Relaxed surfaces of InAl4Sb5 (Imm2)

Miller indices refer to the conventional cell with roughly a = 4.5 Å, b = 22.3 Å, c = 6.3 Å. A slab's termination, or an adsorbate's site, needn't be the most stable one. Unless it was free, the lattice is the bulk crystal's, which may come from another functional.

A (152) slab (20 Al, 5 In and 25 Sb atoms), relaxed in r2SCAN+rVV10 with the first 10 atoms held:
50
Lattice="10.7847 0 0 3.5894 12.714 0 0 0 23.3473" pbc="T T F"
Sb 7.997 0.065 11.574
In 0.001 -0.001 11.687
Al 7.185 2.593 11.71
Al 3.595 5.125 11.713
Sb 11.699 5.072 11.708
Sb 8.103 7.616 11.708
Al 10.784 7.586 11.666
Sb 4.513 10.054 11.657
Al 7.182 10.126 11.655
Sb 4.516 2.626 11.773
Sb 4.332 2.523 6.82
Sb 11.595 12.415 6.998
Sb 11.56 4.985 7.092
Sb 7.974 7.446 7.093
Sb 4.392 9.989 7.096
In 6.967 2.216 7.704
Al 3.32 4.756 7.798
Al 6.913 9.741 7.849
Al 14.096 12.29 7.83
Al 10.497 7.268 7.877
Sb 0.854 1.375 9.376
In 3.666 1.376 9.351
Al 10.804 3.914 9.433
Al 3.612 8.883 9.409
Al 10.815 11.442 9.372
Sb 4.517 6.363 9.521
Al 7.208 6.422 9.453
Sb 11.715 8.92 9.531
Sb 8.139 11.394 9.479
Sb 8.131 3.921 9.591
Sb 11.725 8.84 13.833
Sb 7.983 11.52 13.796
Sb 8.148 3.845 13.873
Sb 4.555 6.402 13.878
Al 3.614 8.918 13.942
Sb 0.946 1.367 13.971
Al 3.624 1.355 13.98
Al 10.83 3.885 13.979
Al 7.248 6.37 13.953
In 10.787 11.508 13.977
Al 3.367 4.704 15.51
Al 10.562 7.195 15.526
Al 6.954 2.214 15.562
In 6.847 9.753 15.628
Al 14.073 12.393 15.571
Sb 4.426 2.416 16.31
Sb 11.639 4.921 16.319
Sb 8.046 7.319 16.337
Sb 4.152 10.013 16.333
Sb 11.6 12.679 16.442

A (100) slab (20 Al, 5 In and 25 Sb atoms), relaxed in r2SCAN+rVV10:
50
Lattice="6.2303 0 0 0 22.0214 0 0 0 23.143" pbc="T T F"
Sb 1.483 11.011 6.762
Sb 1.687 2.349 6.923
Sb 1.687 19.672 6.923
Sb 1.668 6.639 6.963
Sb 1.668 15.382 6.963
In 0.332 0 7.643
Al 0.363 4.479 7.737
Al 0.346 8.811 7.687
Al 0.346 13.21 7.687
Al 0.363 17.542 7.737
In 2.921 11.011 9.228
Sb 4.348 0 9.332
Al 2.934 2.269 9.295
Al 2.964 6.578 9.31
Al 2.964 15.443 9.31
Al 2.934 19.753 9.295
Sb 4.547 4.412 9.401
Sb 4.563 8.719 9.382
Sb 4.563 13.302 9.382
Sb 4.547 17.609 9.401
In 6.073 0 11.571
Sb 1.492 2.311 11.571
Al 6.124 4.462 11.571
Sb 1.487 6.631 11.571
Al 6.096 8.781 11.571
Sb 1.324 11.011 11.571
Al 6.096 13.24 11.571
Sb 1.487 15.39 11.571
Al 6.124 17.559 11.571
Sb 1.492 19.71 11.571
Sb 4.547 4.412 13.742
Sb 4.547 17.609 13.742
Sb 4.348 0 13.811
Al 2.934 2.269 13.848
Al 2.964 6.578 13.833
Sb 4.563 8.719 13.761
Sb 4.563 13.302 13.761
Al 2.964 15.443 13.833
Al 2.934 19.753 13.848
In 2.921 11.011 13.915
Al 0.363 4.479 15.406
Al 0.363 17.542 15.406
In 0.332 0 15.5
Al 0.346 8.811 15.456
Al 0.346 13.21 15.456
Sb 1.687 2.349 16.22
Sb 1.668 6.639 16.179
Sb 1.668 15.382 16.179
Sb 1.687 19.672 16.22
Sb 1.483 11.011 16.381
